Relaxed structures from a DFT study of a stack of amorphous Al2O3 on bixbyite In2O3(001)

They can include metastable forms and reference structures, such as a clean host or a free molecule. Learned potentials proposed many of the starting structures, and made any amorphous part.

A periodic cell (Al44In48O138), relaxed in r2SCAN:
230
Lattice="10.1571 0 0 0 10.1571 0 0 0 26.5713" pbc="T T T"
O 6.487 4.032 0.124
O 1.96 4.522 0.257
O 3.879 9.478 0.344
In 2.676 7.773 0.944
In 7.875 2.698 1.114
In 0.085 4.965 1.074
In 7.601 7.76 1.136
In 0.212 9.836 1.06
In 5.289 0.579 1.246
In 2.705 2.795 1.229
In 5.345 5.438 1.252
O 9.314 1.246 2.089
O 1.198 6.443 2.135
O 6.308 9.101 2.13
O 4.199 4.04 2.227
O 4.005 6.798 2.329
O 1.719 9.174 2.406
O 3.659 1.344 2.542
O 8.738 4.14 2.477
O 6.791 6.344 2.52
O 9.073 8.664 2.463
O 6.502 1.746 2.622
O 1.367 3.64 2.674
In 7.825 0.126 3.321
In 2.654 5.251 3.313
In 0.479 7.766 3.647
In 9.974 2.679 3.679
In 5.517 7.766 3.666
In 4.914 2.683 3.762
In 2.66 0.159 3.988
In 7.789 5.229 4.057
O 1.346 1.708 4.83
O 6.44 3.684 4.825
O 9.103 6.815 4.799
O 4 8.728 4.754
O 8.74 1.275 4.865
O 3.653 4.144 4.904
O 1.727 6.361 4.878
O 6.788 9.195 4.851
O 6.315 6.443 5.234
O 1.246 9.115 5.205
O 4.095 1.339 5.275
O 9.205 4.036 5.257
In 0.15 0.5 6.222
In 2.682 2.709 6.225
In 7.774 2.7 6.23
In 5.217 4.904 6.241
In 0.154 5.59 6.221
In 2.668 7.782 6.215
In 7.752 7.783 6.209
In 5.225 9.969 6.207
O 6.334 1.365 7.18
O 1.263 4.052 7.204
O 4.095 6.444 7.196
O 9.181 9.122 7.175
O 3.637 9.21 7.542
O 1.714 1.284 7.581
O 9.112 1.731 7.64
O 6.795 4.128 7.557
O 8.727 6.363 7.551
O 1.333 6.822 7.647
O 6.406 8.753 7.623
O 4.021 3.667 7.672
In 7.75 0.169 8.404
In 2.678 5.247 8.436
In 0.496 2.705 8.764
In 5.567 2.706 8.777
In 4.859 7.798 8.753
In 9.945 7.788 8.763
In 2.673 0.169 9.107
In 7.765 5.25 9.093
O 6.412 6.83 9.836
O 6.787 1.283 9.943
O 4.01 1.736 9.929
O 9.111 3.666 9.867
O 1.324 8.761 9.889
O 8.718 9.217 9.936
O 1.71 4.13 9.984
O 3.629 6.387 9.964
O 6.364 4.068 10.304
O 9.189 6.438 10.331
O 4.084 9.155 10.318
O 1.246 1.366 10.357
In 5.188 0.536 11.33
In 2.675 2.683 11.349
In 7.78 2.714 11.281
In 0.134 4.881 11.303
In 5.245 5.611 11.281
In 2.676 7.824 11.302
In 7.721 7.797 11.281
In 0.115 9.999 11.309
O 4.135 4.037 12.168
O 6.277 9.137 12.235
O 1.228 6.432 12.338
O 9.172 1.373 12.379
O 6.416 1.819 12.638
O 8.746 4.122 12.64
O 6.797 6.37 12.607
O 9.09 8.77 12.646
O 4.023 6.879 12.684
O 1.677 9.192 12.665
O 3.618 1.305 12.845
O 1.35 3.651 12.752
In 7.667 0.134 13.436
In 2.727 5.273 13.379
In 0.395 7.741 13.803
In 4.918 2.74 13.862
In 9.985 2.731 13.922
In 5.51 7.75 13.933
In 7.866 5.315 14.152
In 2.561 0.065 14.287
O 3.81 4.25 14.812
O 8.913 6.988 14.877
O 6.975 8.964 14.892
O 4.154 9.038 15.006
O 1.061 1.415 15.083
O 6.713 3.573 15.088
O 8.678 1.129 15.205
O 5.798 1.24 15.205
O 2.128 6.293 15.241
O 9.337 4.171 15.338
O 6.098 6.149 15.256
O 1.103 8.905 15.449
Al 7.248 2.002 15.789
Al 7.998 8.079 15.956
Al 4.777 0.133 16.094
Al 10.134 0.179 16.097
O 3.342 1.164 16.268
Al 6.029 4.744 16.261
Al 3.053 4.935 16.282
O 1.598 3.874 16.419
Al 1.915 2.094 16.727
Al 0.053 4.781 16.723
Al 1.676 7.317 16.661
O 9.135 9.067 16.931
O 4.63 4.094 17.12
O 0.117 6.513 17.202
O 7.465 4.875 17.393
O 7.064 7.602 17.363
O 0.629 1.083 17.534
O 7.303 2.06 17.556
O 2.859 6.131 17.633
O 5.578 9.893 17.587
O 1.467 8.511 18.024
O 9.765 3.94 18.32
Al 8.002 3.471 18.414
Al 7.593 6.318 18.405
Al 9.87 8.133 18.363
O 2.452 2.778 18.47
Al 4.172 3.2 18.559
Al 5.857 8.295 18.58
Al 6.516 0.81 18.716
O 4.145 8 18.984
Al 0.76 0.705 19.272
O 5.016 1.813 19.379
Al 1.096 3.588 19.356
Al 3.373 6.228 19.39
O 6.208 6.59 19.4
Al 2.6 8.718 19.355
O 8.904 6.95 19.452
O 6.822 9.403 19.603
O 9.746 9.533 19.614
O 6.934 3.908 19.721
O 4.288 4.566 19.656
O 2.461 0.271 19.766
O 7.723 1.445 20.037
O 0.305 2.191 20.17
O 1.883 4.869 20.269
O 2.108 7.32 20.295
Al 5.946 5.312 20.597
Al 8.24 9.832 20.661
Al 3.938 1.016 20.772
Al 6.494 2.565 20.914
O 4.294 6.267 21.215
Al 8.57 6.783 21.256
Al 3.691 4.246 21.42
O 3.106 2.479 21.512
Al 9.269 2.269 21.562
Al 1.664 6.168 21.638
O 5.544 1.223 21.733
O 7.312 5.677 21.737
O 5.451 3.944 21.788
O 7.903 8.37 21.8
O 3.744 9.499 21.772
O 9.174 0.538 22.018
O 10.055 6.118 22.003
O 7.764 2.949 22.104
Al 3.996 7.723 22.195
O 0.155 3.391 22.504
O 2.507 4.68 22.707
Al 1.835 2.859 22.816
O 1.498 0.976 22.942
O 2.403 7.356 22.859
Al 6.941 4.238 23.083
Al 2.941 0.001 23.2
Al 6.95 8.295 23.343
Al 0.011 0.081 23.399
Al 9.959 4.956 23.402
Al 5.739 1.19 23.477
O 5.225 7.744 23.49
O 0.115 8.576 23.951
O 6.909 10.024 23.979
O 4.117 0.925 24.122
O 6.172 2.733 24.164
O 8.435 4.67 24.17
O 6.127 5.394 24.168
O 7.955 7.375 24.436
Al 1.761 7.711 24.537
O 1.667 3.15 24.599
O 0.857 5.879 24.56
O 2.501 9.358 24.656
O 9.499 1.06 24.781
Al 4.837 6.366 24.887
Al 2.334 4.873 25.139
O 4.117 4.593 25.31
Al 7.494 5.795 25.262
Al 7.932 0.358 25.374
O 3.141 6.818 25.443
Al 9.455 7.774 25.392
Al 0.476 2.257 25.572
Al 5.277 3.277 25.575
Al 3.236 0.48 25.748
O 6.027 6.741 26.287
O 0.883 8.078 26.322
O 8.616 9.151 26.304
O 4.228 2.015 26.431
O 1.6 1.176 26.527
O 6.949 1.177 26.517
O 8.796 6.343 26.543
O 9.595 3.23 26.556

A periodic cell (Al44In48O138), relaxed in HSE06:
230
Lattice="10.1571 0 0 0 10.1571 0 0 0 26.5713" pbc="T T T"
O 6.44 3.993 0.176
O 1.944 4.494 0.259
O 3.869 9.491 0.363
In 2.677 7.783 0.955
In 7.867 2.691 1.125
In 0.084 4.952 1.088
In 0.21 9.842 1.08
In 2.709 2.793 1.246
In 7.611 7.761 1.151
In 5.289 0.577 1.253
In 5.354 5.439 1.274
O 9.31 1.245 2.105
O 1.193 6.433 2.144
O 6.312 9.097 2.135
O 4.188 4.05 2.245
O 4.005 6.798 2.332
O 1.712 9.173 2.418
O 8.737 4.136 2.485
O 6.795 6.348 2.53
O 9.074 8.668 2.478
O 3.66 1.346 2.556
O 6.494 1.733 2.634
O 1.368 3.635 2.686
In 7.822 0.128 3.332
In 2.649 5.248 3.322
In 9.976 2.677 3.689
In 0.48 7.762 3.653
In 5.52 7.769 3.673
In 4.912 2.685 3.77
In 2.662 0.159 3.998
In 7.791 5.228 4.066
O 1.347 1.704 4.839
O 6.44 3.685 4.83
O 9.106 6.811 4.806
O 4.005 8.73 4.76
O 8.744 1.277 4.87
O 3.656 4.141 4.915
O 1.727 6.363 4.881
O 6.788 9.193 4.856
O 6.319 6.442 5.236
O 1.252 9.114 5.209
O 4.096 1.338 5.281
O 9.203 4.038 5.261
In 0.153 0.499 6.226
In 2.685 2.708 6.232
In 7.775 2.7 6.233
In 5.218 4.905 6.244
In 0.156 5.59 6.226
In 2.671 7.781 6.218
In 7.753 7.783 6.213
In 5.227 9.971 6.212
O 6.34 1.365 7.182
O 1.268 4.054 7.208
O 4.094 6.443 7.199
O 9.18 9.125 7.175
O 3.641 9.208 7.545
O 1.715 1.287 7.587
O 9.117 1.73 7.639
O 6.796 4.128 7.558
O 8.731 6.367 7.554
O 1.333 6.82 7.645
O 6.407 8.758 7.622
O 4.025 3.67 7.676
In 7.752 0.172 8.402
In 2.68 5.248 8.436
In 0.497 2.708 8.765
In 5.571 2.709 8.777
In 4.86 7.799 8.752
In 9.948 7.789 8.761
In 2.676 0.17 9.108
In 7.768 5.251 9.092
O 6.412 6.829 9.832
O 6.79 1.292 9.937
O 4.016 1.735 9.93
O 9.114 3.67 9.868
O 1.326 8.764 9.888
O 8.723 9.217 9.927
O 1.708 4.133 9.98
O 3.632 6.393 9.96
O 6.368 4.072 10.299
O 9.191 6.439 10.325
O 4.083 9.159 10.314
O 1.252 1.368 10.354
In 5.193 0.539 11.323
In 2.679 2.689 11.344
In 7.779 2.72 11.28
In 0.137 4.886 11.301
In 5.246 5.613 11.277
In 2.681 7.827 11.301
In 7.722 7.799 11.272
In 0.117 10.005 11.3
O 4.133 4.045 12.165
O 6.289 9.147 12.221
O 1.234 6.434 12.347
O 9.171 1.376 12.373
O 6.416 1.818 12.631
O 8.751 4.126 12.632
O 6.797 6.374 12.596
O 9.092 8.778 12.626
O 1.353 3.655 12.743
O 4.026 6.879 12.679
O 1.677 9.196 12.656
O 3.62 1.312 12.84
In 7.671 0.135 13.427
In 2.735 5.275 13.382
In 0.386 7.755 13.785
In 4.917 2.734 13.857
In 9.991 2.731 13.91
In 5.518 7.748 13.923
In 7.869 5.313 14.143
In 2.563 0.061 14.278
O 3.817 4.244 14.807
O 8.914 6.986 14.852
O 6.984 8.956 14.872
O 4.169 9.051 14.978
O 1.055 1.405 15.069
O 6.715 3.571 15.085
O 8.673 1.124 15.198
O 5.797 1.246 15.207
O 6.115 6.144 15.243
O 2.143 6.275 15.249
O 9.339 4.162 15.322
O 1.102 8.896 15.43
Al 7.25 2.002 15.788
Al 7.999 8.067 15.942
Al 4.779 0.133 16.084
Al 10.139 0.169 16.085
O 3.336 1.152 16.246
Al 6.026 4.741 16.251
Al 3.05 4.922 16.281
O 1.596 3.859 16.412
Al 1.915 2.081 16.717
Al 0.05 4.765 16.712
Al 1.665 7.287 16.665
O 9.139 9.056 16.914
O 4.629 4.095 17.118
O 0.103 6.496 17.186
O 7.457 4.876 17.393
O 7.065 7.603 17.357
O 0.638 1.066 17.524
O 7.301 2.058 17.557
O 2.845 6.112 17.638
O 5.571 9.895 17.584
O 1.461 8.488 18.022
O 9.76 3.931 18.308
Al 7.994 3.473 18.41
Al 7.592 6.321 18.4
Al 9.861 8.136 18.354
O 2.453 2.77 18.461
Al 4.17 3.201 18.558
Al 5.855 8.295 18.577
Al 6.508 0.813 18.718
O 4.143 7.988 18.974
Al 0.762 0.702 19.264
Al 1.096 3.585 19.342
Al 2.6 8.707 19.347
O 5.01 1.813 19.38
Al 3.356 6.214 19.394
O 6.214 6.593 19.401
O 8.903 6.953 19.446
O 6.82 9.407 19.595
O 9.741 9.536 19.6
O 6.936 3.905 19.724
O 4.29 4.564 19.656
O 2.459 0.258 19.763
O 7.716 1.443 20.046
O 0.301 2.189 20.157
O 1.882 4.877 20.242
O 2.117 7.322 20.305
Al 5.946 5.314 20.596
Al 8.241 9.832 20.654
Al 3.932 1.016 20.776
Al 6.489 2.568 20.919
O 4.289 6.261 21.214
Al 8.57 6.783 21.251
Al 3.692 4.244 21.414
O 3.1 2.48 21.509
Al 9.26 2.264 21.551
Al 1.671 6.162 21.637
O 5.533 1.231 21.738
O 7.313 5.677 21.733
O 5.451 3.949 21.788
O 7.901 8.372 21.796
O 3.742 9.502 21.781
O 9.184 0.536 22.012
O 10.059 6.12 21.996
O 7.758 2.945 22.111
Al 3.99 7.72 22.194
O 0.146 3.391 22.488
O 2.491 4.676 22.68
Al 1.823 2.863 22.807
O 2.407 7.351 22.867
O 1.501 0.98 22.952
Al 6.946 4.244 23.086
Al 2.945 0.006 23.21
Al 6.946 8.309 23.338
Al 0.013 0.09 23.405
Al 9.973 4.958 23.395
Al 5.735 1.202 23.482
O 5.229 7.739 23.483
O 0.125 8.588 23.965
O 6.906 10.035 23.982
O 4.117 0.93 24.133
O 6.167 2.741 24.176
O 8.444 4.697 24.162
O 6.137 5.396 24.18
O 7.958 7.411 24.441
Al 1.769 7.711 24.544
O 1.642 3.163 24.588
O 0.87 5.88 24.557
O 2.51 9.359 24.663
O 9.495 1.065 24.784
Al 4.837 6.356 24.898
Al 2.324 4.869 25.151
Al 7.508 5.837 25.243
O 4.106 4.592 25.29
Al 7.931 0.36 25.38
Al 9.463 7.798 25.404
O 3.146 6.821 25.465
Al 0.47 2.265 25.58
Al 5.264 3.278 25.584
Al 3.231 0.484 25.758
O 6.032 6.724 26.296
O 0.889 8.089 26.335
O 8.623 9.164 26.323
O 4.215 2.015 26.442
O 1.591 1.184 26.535
O 6.95 1.167 26.532
O 8.798 6.36 26.542
O 9.581 3.227 26.568
